Relaxed structures from a DFT study of the rock-salt TiN(001) / hcp Ru(0001) junction

They can include metastable forms and reference structures, such as a clean host or a free molecule. Learned potentials proposed many of the starting structures, and made any amorphous part.

The stack (55 N, 79 Ru and 55 Ti atoms), relaxed in r2SCAN under constraints:
189
Lattice="9.607 0 0 -2.9196 10.4014 0 0 0 33" pbc="T T F"
N 0 0 6.5
Ti 4.804 0 6.5
Ti 1.918 0.946 6.5
N 6.722 0.946 6.5
N 3.836 1.891 6.5
Ti 8.64 1.891 6.5
N 0.95 2.837 6.5
Ti 5.754 2.837 6.5
Ti 2.868 3.782 6.5
N 7.672 3.782 6.5
Ti -0.017 4.728 6.5
N 4.786 4.728 6.5
N 1.901 5.673 6.5
Ti 6.704 5.673 6.5
N -0.985 6.619 6.5
Ti 3.819 6.619 6.5
Ti 0.933 7.565 6.5
N 5.737 7.565 6.5
Ti -1.952 8.51 6.5
N 2.851 8.51 6.5
N -0.034 9.456 6.5
Ti 4.769 9.456 6.5
Ti 0 0 8.609
N 4.804 0 8.609
N 1.918 0.946 8.609
Ti 6.722 0.946 8.609
Ti 3.836 1.891 8.609
N 8.64 1.891 8.609
Ti 0.95 2.837 8.609
N 5.754 2.837 8.609
N 2.868 3.782 8.609
Ti 7.672 3.782 8.609
N -0.017 4.728 8.609
Ti 4.786 4.728 8.609
Ti 1.901 5.673 8.609
N 6.704 5.673 8.609
Ti -0.985 6.619 8.609
N 3.819 6.619 8.609
N 0.933 7.565 8.609
Ti 5.737 7.565 8.609
N -1.952 8.51 8.609
Ti 2.851 8.51 8.609
Ti -0.034 9.456 8.609
N 4.769 9.456 8.609
Ti 4.8 0.001 10.7
N 9.605 0 10.717
Ti 1.91 0.949 10.704
N 6.72 0.948 10.717
N 3.834 1.896 10.722
Ti 8.638 1.9 10.706
N 0.947 2.843 10.74
Ti 5.758 2.845 10.707
Ti 2.866 3.789 10.719
N 7.675 3.785 10.744
Ti -0.019 4.728 10.707
N 4.785 4.727 10.726
N 1.896 5.67 10.744
Ti 6.704 5.667 10.723
N -0.984 6.612 10.741
Ti 3.812 6.611 10.709
Ti 0.932 7.554 10.709
N 5.737 7.559 10.723
Ti -1.946 8.504 10.704
N 2.852 8.506 10.717
N -0.034 9.454 10.717
Ti 4.775 9.452 10.698
N 1.908 0.946 12.808
Ti 6.705 0.943 12.798
Ti 3.814 1.889 12.809
N 8.631 1.894 12.821
N 5.751 2.842 12.831
Ti 4.784 4.729 12.824
N 3.818 6.613 12.833
N 0.937 7.559 12.825
Ti 5.755 7.569 12.81
N -1.944 8.507 12.822
Ti 2.867 8.505 12.797
Ti -0.029 9.449 12.801
N 4.77 9.455 12.806
N 1.88 10.399 12.803
Ti 6.681 10.398 12.801
Ti 0.938 2.853 12.855
N 2.857 3.789 12.854
Ti 7.688 3.798 12.864
N -0.021 4.727 12.932
Ti 1.879 5.657 12.867
N 6.711 5.667 12.854
Ti -0.98 6.604 12.857
N 9.573 0.001 14.927
Ti 1.878 0.927 14.877
N 6.659 0.932 14.892
Ti 8.63 1.849 14.9
N 3.785 1.858 14.894
Ti 5.791 2.802 14.922
Ti 3.769 6.654 14.929
Ti 0.922 7.593 14.91
N 5.78 7.604 14.908
Ti -1.917 8.532 14.918
N 2.909 8.524 14.89
Ti 4.794 9.442 14.895
N 0.007 9.455 14.933
Ti 1.877 10.389 14.878
N 0.916 2.811 14.96
Ti 2.94 3.74 14.967
N 7.683 3.744 15.004
N 4.792 4.729 14.957
N 1.891 5.716 14.999
Ti 6.63 5.729 14.955
N -0.958 6.649 14.962
Ti -0.031 4.716 15.144
Ru 6.005 0.925 16.997
Ru 3.369 1.549 16.973
Ru 0.753 2.237 17.029
Ru -0.792 7.18 17.038
Ru 6.154 7.944 17.008
Ru 3.505 8.578 16.997
Ru 8.544 0.253 17.092
Ru 7.752 2.933 17.093
Ru 1.792 6.514 17.099
Ru 0.966 9.297 17.061
Ru -1.49 10.039 17.149
Ru 5.097 3.502 17.259
Ru 4.467 5.942 17.252
Ru 2.526 4.113 17.374
Ru 7.015 5.359 17.365
Ru 0.34 0.62 19.227
Ru 7.379 1.263 19.191
Ru 4.792 1.896 19.223
Ru 3.3 7.117 19.224
Ru 0.711 7.748 19.191
Ru -1.88 8.419 19.217
Ru 5.116 9.069 19.187
Ru 2.554 9.725 19.156
Ru -0.008 10.371 19.215
Ru 2.181 2.538 19.277
Ru -0.395 3.258 19.278
Ru 6.61 3.841 19.34
Ru 1.387 5.178 19.349
Ru -1.094 5.81 19.325
Ru 5.888 6.502 19.303
Ru 4.02 4.521 19.385
Ru 8.445 0.173 21.383
Ru 5.873 0.82 21.388
Ru 3.29 1.463 21.387
Ru 0.691 2.122 21.394
Ru 7.728 2.761 21.398
Ru 5.132 3.406 21.426
Ru 2.534 4.068 21.433
Ru -0.046 4.719 21.417
Ru 6.985 5.385 21.419
Ru 4.402 6.049 21.418
Ru 1.816 6.695 21.402
Ru -0.764 7.344 21.396
Ru 6.254 8.002 21.385
Ru 3.664 8.64 21.381
Ru 1.093 9.277 21.379
Ru -1.492 9.929 21.391
Ru 0.321 0.617 23.53
Ru 7.344 1.267 23.53
Ru 4.76 1.917 23.53
Ru 2.175 2.567 23.53
Ru -0.409 3.218 23.53
Ru 6.614 3.868 23.53
Ru 4.03 4.518 23.53
Ru 1.445 5.168 23.53
Ru -1.139 5.818 23.53
Ru 5.884 6.468 23.53
Ru 3.3 7.118 23.53
Ru 0.715 7.768 23.53
Ru -1.869 8.418 23.53
Ru 5.154 9.068 23.53
Ru 2.57 9.718 23.53
Ru -0.014 10.368 23.53
Ru 8.445 0.178 25.669
Ru 5.861 0.828 25.669
Ru 3.277 1.479 25.669
Ru 0.693 2.129 25.669
Ru 7.716 2.779 25.669
Ru 5.131 3.429 25.669
Ru 2.547 4.079 25.669
Ru -0.037 4.729 25.669
Ru 6.986 5.379 25.669
Ru 4.401 6.029 25.669
Ru 1.817 6.679 25.669
Ru -0.767 7.329 25.669
Ru 6.256 7.979 25.669
Ru 3.671 8.63 25.669
Ru 1.087 9.28 25.669
Ru -1.497 9.93 25.669

One of the parted halves (55 N and 55 Ti atoms), relaxed in r2SCAN with the first 44 atoms held:
110
Lattice="9.607 0 0 -2.9196 10.4014 0 0 0 33" pbc="T T F"
N 0 0 6.5
Ti 4.804 0 6.5
Ti 1.918 0.946 6.5
N 6.722 0.946 6.5
N 3.836 1.891 6.5
Ti 8.64 1.891 6.5
N 0.95 2.837 6.5
Ti 5.754 2.837 6.5
Ti 2.868 3.782 6.5
N 7.672 3.782 6.5
Ti -0.017 4.728 6.5
N 4.786 4.728 6.5
N 1.901 5.673 6.5
Ti 6.704 5.673 6.5
N -0.985 6.619 6.5
Ti 3.819 6.619 6.5
Ti 0.933 7.565 6.5
N 5.737 7.565 6.5
Ti -1.952 8.51 6.5
N 2.851 8.51 6.5
N -0.034 9.456 6.5
Ti 4.769 9.456 6.5
Ti 0 0 8.609
N 4.804 0 8.609
N 1.918 0.946 8.609
Ti 6.722 0.946 8.609
Ti 3.836 1.891 8.609
N 8.64 1.891 8.609
Ti 0.95 2.837 8.609
N 5.754 2.837 8.609
N 2.868 3.782 8.609
Ti 7.672 3.782 8.609
N -0.017 4.728 8.609
Ti 4.786 4.728 8.609
Ti 1.901 5.673 8.609
N 6.704 5.673 8.609
Ti -0.985 6.619 8.609
N 3.819 6.619 8.609
N 0.933 7.565 8.609
Ti 5.737 7.565 8.609
N -1.952 8.51 8.609
Ti 2.851 8.51 8.609
Ti -0.034 9.456 8.609
N 4.769 9.456 8.609
N 0 0 10.714
Ti 4.803 0 10.741
Ti 1.918 0.946 10.741
N 6.722 0.946 10.714
N 3.836 1.891 10.714
Ti 8.64 1.891 10.741
N 0.951 2.837 10.714
Ti 5.754 2.837 10.741
Ti 2.868 3.782 10.741
N 7.672 3.782 10.714
Ti -0.017 4.728 10.741
N 4.786 4.728 10.714
N 1.901 5.673 10.714
Ti 6.705 5.674 10.742
N -0.985 6.619 10.714
Ti 3.819 6.619 10.741
Ti 0.933 7.564 10.741
N 5.737 7.565 10.714
Ti -1.952 8.511 10.741
N 2.851 8.51 10.714
N -0.034 9.456 10.714
Ti 4.77 9.456 10.742
Ti 0 0 12.826
N 4.803 0 12.837
N 1.918 0.946 12.837
Ti 6.721 0.945 12.826
Ti 3.836 1.891 12.826
N 8.639 1.891 12.837
Ti 0.95 2.837 12.826
N 5.754 2.837 12.837
N 2.869 3.782 12.837
Ti 7.672 3.783 12.826
N -0.017 4.728 12.837
Ti 4.787 4.728 12.826
Ti 1.901 5.673 12.826
N 6.704 5.673 12.837
Ti -0.985 6.619 12.826
N 3.819 6.619 12.837
N 0.933 7.565 12.837
Ti 5.737 7.564 12.826
N -1.952 8.51 12.837
Ti 2.852 8.51 12.826
Ti -0.034 9.456 12.826
N 4.77 9.456 12.837
Ti 4.803 -0.001 14.823
Ti 1.918 0.946 14.823
Ti 8.64 1.891 14.823
Ti 5.754 2.836 14.823
Ti 2.869 3.783 14.823
Ti -0.017 4.728 14.823
Ti 6.704 5.673 14.823
Ti 3.819 6.619 14.823
Ti 0.933 7.564 14.823
Ti -1.952 8.511 14.823
Ti 4.769 9.456 14.823
N 0 0 14.989
N 6.721 0.946 14.989
N 3.836 1.891 14.989
N 0.951 2.836 14.989
N 7.672 3.782 14.989
N 4.786 4.728 14.989
N 1.901 5.673 14.989
N -0.985 6.619 14.989
N 5.737 7.565 14.989
N 2.851 8.51 14.989
N -0.034 9.455 14.989

One of the parted halves (80 Ru atoms), relaxed in r2SCAN with the first 32 atoms held:
80
Lattice="9.607 0 0 -2.9196 10.4014 0 0 0 33" pbc="T T F"
Ru 4.816 0.006 23.614
Ru 2.231 0.656 23.614
Ru -0.353 1.306 23.614
Ru 6.67 1.956 23.614
Ru 4.086 2.606 23.614
Ru 1.501 3.256 23.614
Ru -1.083 3.906 23.614
Ru 5.94 4.556 23.614
Ru 3.356 5.206 23.614
Ru 0.772 5.857 23.614
Ru -1.813 6.507 23.614
Ru 5.21 7.157 23.614
Ru 2.626 7.807 23.614
Ru 0.042 8.457 23.614
Ru -2.543 9.107 23.614
Ru 4.48 9.757 23.614
Ru 6.298 0.445 25.753
Ru 3.714 1.095 25.753
Ru 1.13 1.745 25.753
Ru 8.153 2.395 25.753
Ru 5.568 3.045 25.753
Ru 2.984 3.695 25.753
Ru 0.4 4.345 25.753
Ru 7.423 4.995 25.753
Ru 4.838 5.645 25.753
Ru 2.254 6.295 25.753
Ru -0.33 6.945 25.753
Ru 6.693 7.596 25.753
Ru 4.108 8.246 25.753
Ru 1.524 8.896 25.753
Ru -1.06 9.546 25.753
Ru 5.963 10.196 25.753
Ru 6.301 0.449 17.258
Ru 3.716 1.099 17.257
Ru 1.133 1.749 17.258
Ru 8.154 2.399 17.258
Ru 5.57 3.05 17.258
Ru 2.985 3.7 17.257
Ru 0.402 4.349 17.257
Ru 7.425 5 17.257
Ru 4.841 5.649 17.257
Ru 2.257 6.301 17.258
Ru -0.328 6.949 17.257
Ru 6.695 7.6 17.257
Ru 4.111 8.251 17.258
Ru 1.526 8.9 17.257
Ru -1.058 9.551 17.258
Ru 5.965 10.201 17.257
Ru 4.816 0.007 19.32
Ru 2.232 0.657 19.319
Ru -0.352 1.307 19.319
Ru 6.67 1.957 19.32
Ru 4.086 2.607 19.319
Ru 1.502 3.258 19.32
Ru -1.082 3.907 19.319
Ru 5.941 4.558 19.319
Ru 3.356 5.208 19.319
Ru 0.772 5.858 19.319
Ru -1.812 6.508 19.319
Ru 5.211 7.158 19.319
Ru 2.626 7.808 19.319
Ru 0.042 8.458 19.319
Ru -2.542 9.108 19.32
Ru 4.481 9.758 19.32
Ru 6.297 0.446 21.475
Ru 3.713 1.096 21.475
Ru 1.129 1.747 21.475
Ru 8.152 2.397 21.475
Ru 5.567 3.047 21.475
Ru 2.983 3.697 21.475
Ru 0.399 4.347 21.475
Ru 7.422 4.997 21.475
Ru 4.837 5.647 21.475
Ru 2.253 6.297 21.475
Ru -0.331 6.947 21.475
Ru 6.692 7.597 21.475
Ru 4.108 8.247 21.475
Ru 1.523 8.898 21.475
Ru -1.061 9.548 21.475
Ru 5.962 10.198 21.475
